Relaxed surfaces of CoZn3Se4 (P-4m2)

Miller indices refer to the conventional cell with roughly a = 4.0 Å, c = 11.3 Å. A slab's termination, or an adsorbate's site, needn't be the most stable one. Unless it was free, the lattice is the bulk crystal's, which may come from another functional.

A (100) slab (6 Co, 24 Se and 18 Zn atoms), relaxed in r2SCAN with the first 16 atoms held:
48
Lattice="7.9687 0 0 -3.9843 11.2697 0 0 0 23.9808" pbc="T T F"
Zn 1.992 2.785 10.994
Zn 5.976 2.785 10.994
Se 0 4.211 10.994
Se 3.984 4.211 10.994
Zn -1.992 8.484 10.994
Zn 1.992 8.484 10.994
Se 0 9.915 10.994
Se 3.984 9.915 10.994
Co 0 0 12.986
Co 3.984 0 12.986
Se 1.992 1.355 12.986
Se 5.976 1.355 12.986
Zn 0 5.635 12.986
Zn 3.984 5.635 12.986
Se -1.992 7.059 12.986
Se 1.992 7.059 12.986
Se 0 4.313 6.842
Se 3.984 4.313 6.842
Se 0 10.012 6.895
Se 3.984 10.012 6.895
Zn 1.992 3.185 7.482
Zn 5.976 3.185 7.482
Zn -1.992 8.88 7.515
Zn 1.992 8.88 7.515
Zn 0 5.583 8.916
Zn 3.984 5.583 8.916
Se 1.992 1.34 9.008
Se 5.976 1.34 9.008
Se -1.992 7.023 9.025
Se 1.992 7.023 9.025
Co 0 11.246 8.96
Co 3.984 11.246 8.96
Se 0 9.868 14.934
Se 3.984 9.868 14.934
Se 0 4.179 14.969
Se 3.984 4.179 14.969
Zn 1.992 2.727 15.066
Zn 5.976 2.727 15.066
Zn -1.992 8.412 15.066
Zn 1.992 8.412 15.066
Zn 0 6.016 16.501
Zn 3.984 6.016 16.501
Co 0 0.261 16.615
Co 3.984 0.261 16.615
Se 1.992 1.417 17.108
Se 5.976 1.417 17.108
Se -1.992 7.149 17.145
Se 1.992 7.149 17.145

A (114) slab (12 Co, 48 Se and 36 Zn atoms), relaxed in r2SCAN:
96
Lattice="5.6347 0 0 0 31.875 0 0 0 24.0576" pbc="T T F"
Se 1.438 5.972 6.842
Se 1.438 21.909 6.842
Se 1.399 1.956 6.863
Se 1.449 9.972 6.872
Se 1.399 17.893 6.863
Se 1.449 25.909 6.872
Se 1.46 13.965 6.968
Se 1.46 29.902 6.968
Co 0.219 15.92 7.439
Co 0.219 31.858 7.439
Zn 0.315 3.978 7.496
Zn 0.333 7.971 7.516
Zn 0.315 19.916 7.496
Zn 0.333 23.909 7.516
Zn 0.335 11.951 7.573
Zn 0.335 27.889 7.573
Zn 2.704 1.959 8.9
Zn 2.724 5.971 8.908
Zn 2.726 9.982 8.942
Zn 2.704 17.897 8.9
Zn 2.724 21.908 8.908
Zn 2.726 25.919 8.942
Co 2.717 13.942 9
Co 2.717 29.879 9
Se 4.135 3.964 9.056
Se 4.144 7.976 9.065
Se 4.142 11.99 9.123
Se 4.134 15.893 9.065
Se 4.135 19.902 9.056
Se 4.144 23.914 9.065
Se 4.142 27.928 9.123
Se 4.134 31.831 9.065
Se 1.345 1.983 10.985
Se 1.345 5.984 10.979
Se 1.352 9.994 11.023
Se 1.331 13.908 10.987
Se 1.345 17.921 10.985
Se 1.345 21.922 10.979
Se 1.352 25.932 11.023
Se 1.331 29.845 10.987
Zn 5.555 3.983 11.075
Zn 5.564 7.988 11.082
Co 5.564 11.942 11.076
Zn 5.554 15.925 11.076
Zn 5.555 19.921 11.075
Zn 5.564 23.926 11.082
Co 5.564 27.879 11.076
Zn 5.554 31.863 11.076
Zn 2.737 1.993 12.983
Zn 2.736 5.989 12.982
Co 2.747 9.972 12.981
Se 4.169 11.92 13.035
Zn 2.746 13.926 12.976
Zn 2.737 17.931 12.983
Zn 2.736 21.927 12.982
Co 2.747 25.91 12.981
Se 4.169 27.858 13.035
Zn 2.746 29.864 12.976
Se 4.162 3.994 13.073
Se 4.148 8.006 13.071
Se 4.162 15.93 13.079
Se 4.162 19.931 13.073
Se 4.148 23.944 13.071
Se 4.162 31.868 13.079
Se 1.324 9.924 14.935
Se 1.324 25.862 14.935
Se 1.318 2.013 15.002
Se 1.316 6.021 14.992
Se 1.326 13.938 14.993
Se 1.318 17.95 15.002
Se 1.316 21.959 14.992
Se 1.326 29.876 14.993
Zn 5.541 0.006 15.149
Co 5.534 7.973 15.058
Zn 5.544 11.933 15.116
Zn 5.541 15.944 15.149
Co 5.534 23.91 15.058
Zn 5.544 27.87 15.116
Zn 5.522 4.018 15.158
Zn 5.522 19.955 15.158
Zn 3.153 9.963 16.484
Zn 3.15 13.943 16.541
Zn 3.153 25.901 16.484
Zn 3.15 29.881 16.541
Zn 3.132 1.998 16.561
Co 3.036 5.994 16.619
Zn 3.132 17.936 16.561
Co 3.036 21.932 16.619
Se 4.277 7.95 17.09
Se 4.277 23.887 17.09
Se 4.255 0.005 17.216
Se 4.217 4.021 17.195
Se 4.267 11.942 17.186
Se 4.255 15.943 17.216
Se 4.217 19.959 17.195
Se 4.267 27.88 17.186

A (113) slab (12 Co, 48 Se and 36 Zn atoms, net moment 2.7 μB), relaxed in r2SCAN:
96
Lattice="5.6347 0 0 0 28.1739 0 0 0 27.5434" pbc="T T F"
Se 4.363 24.444 7.199
Se 1.428 10.538 7.34
Se 4.322 20.437 7.646
Se 1.471 6.51 7.72
Zn 3.256 22.503 8.013
Zn 0.399 8.607 8.14
Se 4.277 16.535 8.199
Se 1.473 2.599 8.253
Zn 0.336 4.672 8.644
Zn 3.158 18.58 8.583
Se 4.224 12.591 8.841
Co 3.06 25.37 8.892
Se 1.164 26.766 8.887
Zn 3.128 14.67 9.128
Zn 0.296 0.821 9.2
Co 2.726 10.799 9.215
Co 5.6 24.69 9.218
Se 4.151 8.832 9.627
Se 1.401 22.799 9.556
Zn 5.549 20.783 9.711
Zn 2.741 6.848 9.762
Se 1.341 18.839 10.111
Se 4.149 4.849 10.18
Zn 2.716 2.881 10.329
Zn 5.539 16.825 10.258
Se 4.095 0.868 10.716
Se 1.316 14.875 10.679
Zn 5.52 12.841 10.856
Zn 2.683 27.022 10.865
Se 1.356 10.928 11.232
Se 4.133 24.966 11.162
Co 2.756 23.02 11.534
Co 5.558 9.028 11.565
Se 1.359 7.102 11.84
Se 4.185 21.115 11.772
Zn 2.752 19.129 12.104
Zn 5.559 5.161 12.165
Se 4.178 17.161 12.315
Se 1.328 3.133 12.385
Zn 5.547 1.165 12.689
Zn 2.729 15.204 12.666
Se 4.167 13.23 12.896
Se 1.325 27.33 12.876
Zn 2.736 11.281 13.218
Zn 5.587 25.339 13.205
Se 1.307 23.32 13.414
Se 4.149 9.275 13.491
Co 5.549 21.374 13.741
Co 2.731 7.364 13.802
Se 4.124 5.418 14.129
Se 1.332 19.463 14.052
Zn 2.77 3.399 14.338
Zn 5.553 17.457 14.325
Se 1.35 15.508 14.648
Se 4.142 1.408 14.668
Zn 5.546 13.534 14.877
Zn 2.729 27.573 14.854
Se 1.36 11.577 15.229
Se 4.145 25.605 15.158
Zn 5.57 9.609 15.44
Zn 2.742 23.577 15.378
Se 4.177 21.636 15.704
Se 1.368 7.622 15.772
Co 5.574 5.718 16.01
Co 2.741 19.71 15.979
Se 4.173 17.81 16.312
Se 1.315 3.772 16.381
Zn 5.501 1.715 16.679
Zn 2.703 15.897 16.687
Se 1.278 27.87 16.828
Se 4.133 13.863 16.865
Zn 5.533 25.857 17.214
Zn 2.721 11.912 17.285
Se 4.159 9.899 17.432
Se 1.332 23.889 17.363
Zn 2.731 7.955 17.832
Zn 5.559 21.89 17.782
Se 1.334 19.906 17.916
Se 4.219 5.938 17.987
Co 2.783 4.047 18.325
Co 5.544 17.939 18.329
Zn 3.113 27.917 18.344
Zn 0.311 14.068 18.416
Se 3.981 1.972 18.656
Co 0.243 3.368 18.652
Se 1.407 16.147 18.702
Zn 3.154 24.066 18.899
Zn 0.34 10.157 18.96
Se 1.46 12.202 19.344
Se 4.291 26.138 19.291
Zn 3.217 20.131 19.404
Zn 0.439 6.235 19.53
Se 4.289 22.228 19.824
Se 1.505 8.301 19.898
Se 4.245 18.2 20.203
Se 1.546 4.293 20.344

A (001) slab (2 Co, 8 Se and 6 Zn atoms), relaxed in r2SCAN:
16
Lattice="5.6347 0 0 0 5.6347 0 0 0 25.2897" pbc="T T F"
Zn 2.817 2.817 8.232
Se 4.399 1.236 8.368
Se 1.236 4.399 8.368
Zn 2.817 0 9.84
Zn 0 2.817 9.84
Se 1.416 1.416 11.292
Se 4.218 4.218 11.292
Co 0 0 12.645
Co 2.817 2.817 12.645
Se 4.218 1.416 13.998
Se 1.416 4.218 13.998
Zn 2.817 0 15.45
Zn 0 2.817 15.45
Se 1.236 1.236 16.922
Se 4.399 4.399 16.922
Zn 2.817 2.817 17.057

A (100) slab (12 Co, 48 Se and 36 Zn atoms), relaxed in r2SCAN:
96
Lattice="7.9687 0 0 0 22.5393 0 0 0 25.973" pbc="T T F"
Se 0 4.227 6.86
Se 3.984 4.227 6.86
Se 0 9.973 6.864
Se 3.984 9.973 6.864
Zn 1.992 3.154 7.51
Zn 5.976 3.154 7.51
Zn 1.992 8.894 7.496
Zn 5.976 8.894 7.496
Se 1.992 12.655 8.79
Se 5.976 12.655 8.79
Se 1.992 18.35 8.82
Se 5.976 18.35 8.82
Zn 0 5.603 8.907
Zn 3.984 5.603 8.907
Co 0 11.319 8.905
Co 3.984 11.319 8.905
Se 1.992 1.263 9.026
Se 5.976 1.263 9.026
Se 1.992 6.996 9.016
Se 5.976 6.996 9.016
Co 0 0.051 9.389
Co 3.984 0.051 9.389
Zn 0 17.194 9.475
Zn 3.984 17.194 9.475
Zn 1.992 13.905 10.794
Zn 5.976 13.905 10.794
Se 0 4.141 10.942
Se 3.984 4.141 10.942
Se 0 9.886 10.917
Se 3.984 9.886 10.917
Zn 1.992 19.548 10.919
Zn 5.976 19.548 10.919
Zn 1.992 8.46 11.017
Zn 5.976 8.46 11.017
Se 0 15.377 11.015
Se 3.984 15.377 11.015
Zn 1.992 2.735 11.117
Zn 5.976 2.735 11.117
Se 0 21.029 11.113
Se 3.984 21.029 11.113
Co 0 11.192 12.913
Co 3.984 11.192 12.913
Se 1.992 12.555 12.915
Se 5.976 12.555 12.915
Zn 0 5.529 12.968
Zn 3.984 5.529 12.968
Se 1.992 6.972 12.978
Se 5.976 6.972 12.978
Zn 0 16.799 13.005
Zn 3.984 16.799 13.005
Se 1.992 18.242 12.995
Se 5.976 18.242 12.995
Se 1.992 1.285 13.058
Se 5.976 1.285 13.058
Co 0 22.462 13.06
Co 3.984 22.462 13.06
Se 0 9.759 14.86
Se 3.984 9.759 14.86
Zn 1.992 14.005 14.856
Zn 5.976 14.005 14.856
Se 0 4.107 14.958
Se 3.984 4.107 14.958
Se 0 15.411 15.031
Se 3.984 15.411 15.031
Zn 1.992 19.729 14.956
Zn 5.976 19.729 14.956
Zn 1.992 8.278 15.054
Zn 5.976 8.278 15.054
Se 0 21.155 15.056
Se 3.984 21.155 15.056
Zn 1.992 2.635 15.179
Zn 5.976 2.635 15.179
Zn 0 5.924 16.498
Zn 3.984 5.924 16.498
Co 0 11.321 16.584
Co 3.984 11.321 16.584
Se 1.992 12.533 16.947
Se 5.976 12.533 16.947
Se 1.992 18.266 16.957
Se 5.976 18.266 16.957
Co 0 0.05 17.068
Co 3.984 0.05 17.068
Zn 0 16.872 17.066
Zn 3.984 16.872 17.066
Se 1.992 1.385 17.183
Se 5.976 1.385 17.183
Se 1.992 7.08 17.153
Se 5.976 7.08 17.153
Zn 1.992 14.423 18.463
Zn 5.976 14.423 18.463
Zn 1.992 20.164 18.477
Zn 5.976 20.164 18.477
Se 0 15.496 19.113
Se 3.984 15.496 19.113
Se 0 21.243 19.109
Se 3.984 21.243 19.109

A (114) slab with CO added as an adsorbate (1 C, 8 Co, 1 O, 32 Se and 24 Zn atoms), relaxed in r2SCAN with the first 32 atoms held:
66
Lattice="5.6347 0 0 0 31.875 0 0 0 20.0732" pbc="T T F"
Se 1.351 1.958 5.625
Se 1.394 5.968 5.588
Se 1.401 9.968 5.583
Se 1.351 17.896 5.625
Se 1.394 21.906 5.588
Se 1.401 25.906 5.583
Se 1.425 13.976 5.711
Se 1.425 29.914 5.711
Co 0.186 15.92 6.227
Co 0.186 31.858 6.227
Zn 0.275 3.984 6.28
Zn 0.296 7.972 6.273
Zn 0.306 11.954 6.306
Zn 0.275 19.921 6.28
Zn 0.296 23.909 6.273
Zn 0.306 27.892 6.306
Zn 2.668 1.961 7.647
Zn 2.688 5.972 7.64
Zn 2.691 9.974 7.64
Zn 2.668 17.899 7.647
Zn 2.688 21.909 7.64
Zn 2.691 25.912 7.64
Co 2.686 13.954 7.734
Co 2.686 29.892 7.734
Se 4.116 7.975 7.831
Se 4.116 23.912 7.831
Se 4.106 3.967 7.852
Se 4.106 11.991 7.853
Se 4.113 15.902 7.862
Se 4.106 19.905 7.852
Se 4.106 27.928 7.853
Se 4.113 31.839 7.862
Se 1.298 1.993 9.741
Se 1.279 6.012 9.72
Se 1.332 10.002 9.731
Se 1.279 13.894 9.721
Se 1.298 17.919 9.742
Se 1.29 21.93 9.722
Se 1.295 25.936 9.712
Se 1.288 29.849 9.721
Co 5.502 11.918 9.831
Co 5.503 27.885 9.84
Zn 5.508 4.001 9.931
Zn 5.477 8.04 9.914
Zn 5.508 15.918 9.931
Zn 5.506 19.925 9.933
Zn 5.487 23.937 9.926
Zn 5.509 31.868 9.934
Zn 3.114 1.998 11.298
Zn 3.087 5.986 11.287
Zn 3.114 13.945 11.265
Zn 3.114 17.924 11.299
Zn 3.094 21.913 11.293
Co 3.006 25.917 11.346
Zn 3.123 29.889 11.267
Co 2.809 9.99 11.609
Se 4.215 11.895 11.82
Se 4.146 8.03 11.921
Se 4.169 23.94 11.948
Se 4.241 27.864 11.862
Se 4.218 0 11.99
Se 4.21 4.004 11.982
Se 4.216 15.923 11.99
Se 4.213 19.927 11.985
C 1.747 10.04 13.125
O 1.163 10.069 14.098

A (114) slab (8 Co, 32 Se and 24 Zn atoms), relaxed in r2SCAN with the first 32 atoms held:
64
Lattice="5.6347 0 0 0 31.875 0 0 0 20.0732" pbc="T T F"
Se 1.351 1.958 5.625
Se 1.394 5.968 5.588
Se 1.401 9.968 5.583
Se 1.351 17.896 5.625
Se 1.394 21.906 5.588
Se 1.401 25.906 5.583
Se 1.425 13.976 5.711
Se 1.425 29.914 5.711
Co 0.186 15.92 6.227
Co 0.186 31.858 6.227
Zn 0.275 3.984 6.28
Zn 0.296 7.972 6.273
Zn 0.306 11.954 6.306
Zn 0.275 19.921 6.28
Zn 0.296 23.909 6.273
Zn 0.306 27.892 6.306
Zn 2.668 1.961 7.647
Zn 2.688 5.972 7.64
Zn 2.691 9.974 7.64
Zn 2.668 17.899 7.647
Zn 2.688 21.909 7.64
Zn 2.691 25.912 7.64
Co 2.686 13.954 7.734
Co 2.686 29.892 7.734
Se 4.116 7.975 7.831
Se 4.116 23.912 7.831
Se 4.106 3.967 7.852
Se 4.106 11.991 7.853
Se 4.113 15.902 7.862
Se 4.106 19.905 7.852
Se 4.106 27.928 7.853
Se 4.113 31.839 7.862
Se 1.301 1.978 9.745
Se 1.295 5.983 9.726
Se 1.3 10.002 9.716
Se 1.289 13.907 9.723
Se 1.299 17.919 9.742
Se 1.288 21.927 9.72
Se 1.295 25.93 9.711
Se 1.287 29.841 9.719
Co 5.499 11.945 9.846
Co 5.503 27.878 9.84
Zn 5.509 3.981 9.935
Zn 5.503 7.997 9.916
Zn 5.507 15.92 9.936
Zn 5.505 19.921 9.933
Zn 5.485 23.933 9.927
Zn 5.507 31.858 9.936
Zn 3.113 1.985 11.306
Zn 3.107 5.961 11.288
Zn 3.117 13.945 11.278
Zn 3.111 17.918 11.303
Zn 3.091 21.908 11.293
Co 3.004 25.909 11.346
Zn 3.12 29.876 11.268
Co 3.007 9.974 11.357
Se 4.175 7.993 11.937
Se 4.238 11.925 11.876
Se 4.167 23.934 11.949
Se 4.241 27.854 11.863
Se 4.225 3.979 11.992
Se 4.224 15.927 11.997
Se 4.21 19.923 11.985
Se 4.217 31.86 11.993

A (114) slab (8 Co, 32 Se and 24 Zn atoms), relaxed in HSE06+D4 with the first 32 atoms held:
64
Lattice="5.6347 0 0 0 31.875 0 0 0 20.0732" pbc="T T F"
Se 1.351 1.958 5.625
Se 1.394 5.968 5.588
Se 1.401 9.968 5.583
Se 1.351 17.896 5.625
Se 1.394 21.906 5.588
Se 1.401 25.906 5.583
Se 1.425 13.976 5.711
Se 1.425 29.914 5.711
Co 0.186 15.92 6.227
Co 0.186 31.858 6.227
Zn 0.275 3.984 6.28
Zn 0.296 7.972 6.273
Zn 0.306 11.954 6.306
Zn 0.275 19.921 6.28
Zn 0.296 23.909 6.273
Zn 0.306 27.892 6.306
Zn 2.668 1.961 7.647
Zn 2.688 5.972 7.64
Zn 2.691 9.974 7.64
Zn 2.668 17.899 7.647
Zn 2.688 21.909 7.64
Zn 2.691 25.912 7.64
Co 2.686 13.954 7.734
Co 2.686 29.892 7.734
Se 4.116 7.975 7.831
Se 4.116 23.912 7.831
Se 4.106 3.967 7.852
Se 4.106 11.991 7.853
Se 4.113 15.902 7.862
Se 4.106 19.905 7.852
Se 4.106 27.928 7.853
Se 4.113 31.839 7.862
Se 1.292 1.987 9.724
Se 1.286 5.989 9.706
Se 1.296 9.976 9.699
Se 1.285 13.925 9.743
Se 1.292 17.924 9.724
Se 1.286 21.926 9.706
Se 1.296 25.914 9.699
Se 1.285 29.862 9.743
Zn 5.505 3.987 9.921
Zn 5.487 7.99 9.91
Co 5.499 11.94 9.868
Zn 5.503 15.932 9.932
Zn 5.505 19.925 9.921
Zn 5.487 23.927 9.91
Co 5.499 27.878 9.868
Zn 5.503 31.87 9.932
Zn 3.094 1.991 11.297
Zn 3.083 5.974 11.288
Zn 3.105 13.948 11.305
Zn 3.094 17.928 11.297
Zn 3.083 21.912 11.288
Zn 3.105 29.886 11.305
Co 2.967 9.966 11.406
Co 2.967 25.904 11.406
Se 4.193 7.985 11.949
Se 4.227 11.929 11.916
Se 4.193 23.922 11.949
Se 4.227 27.867 11.916
Se 4.22 0.004 11.99
Se 4.214 3.989 11.973
Se 4.22 15.941 11.99
Se 4.214 19.927 11.973

A (114) slab with CO added as an adsorbate (1 C, 8 Co, 1 O, 32 Se and 24 Zn atoms), relaxed in HSE06+D4 with the first 32 atoms held:
66
Lattice="5.6347 0 0 0 31.875 0 0 0 20.0732" pbc="T T F"
Se 1.351 1.958 5.625
Se 1.394 5.968 5.588
Se 1.401 9.968 5.583
Se 1.351 17.896 5.625
Se 1.394 21.906 5.588
Se 1.401 25.906 5.583
Se 1.425 13.976 5.711
Se 1.425 29.914 5.711
Co 0.186 15.92 6.227
Co 0.186 31.858 6.227
Zn 0.275 3.984 6.28
Zn 0.296 7.972 6.273
Zn 0.306 11.954 6.306
Zn 0.275 19.921 6.28
Zn 0.296 23.909 6.273
Zn 0.306 27.892 6.306
Zn 2.668 1.961 7.647
Zn 2.688 5.972 7.64
Zn 2.691 9.974 7.64
Zn 2.668 17.899 7.647
Zn 2.688 21.909 7.64
Zn 2.691 25.912 7.64
Co 2.686 13.954 7.734
Co 2.686 29.892 7.734
Se 4.116 7.975 7.831
Se 4.116 23.912 7.831
Se 4.106 3.967 7.852
Se 4.106 11.991 7.853
Se 4.113 15.902 7.862
Se 4.106 19.905 7.852
Se 4.106 27.928 7.853
Se 4.113 31.839 7.862
Se 1.296 1.994 9.727
Se 1.282 6.009 9.707
Se 1.33 9.98 9.71
Se 1.28 13.909 9.744
Se 1.296 17.919 9.727
Se 1.292 21.925 9.711
Se 1.297 25.915 9.698
Se 1.286 29.864 9.745
Zn 5.508 0.001 9.929
Zn 5.514 4.001 9.915
Zn 5.481 8.031 9.899
Co 5.494 11.913 9.865
Zn 5.51 15.923 9.927
Zn 5.511 19.922 9.917
Zn 5.491 23.925 9.905
Co 5.498 27.88 9.87
Zn 3.104 2.001 11.293
Zn 3.089 5.982 11.276
Zn 3.108 13.949 11.294
Zn 3.103 17.925 11.292
Zn 3.093 21.908 11.288
Zn 3.111 29.896 11.301
Co 2.977 25.897 11.398
Co 2.811 9.973 11.604
Se 4.173 8.014 11.926
Se 4.203 11.91 11.896
Se 4.219 27.871 11.92
Se 4.227 0.014 11.988
Se 4.22 4.002 11.968
Se 4.225 15.936 11.987
Se 4.222 19.922 11.971
Se 4.204 23.918 11.951
C 1.636 9.965 13.202
O 1.034 9.959 14.146
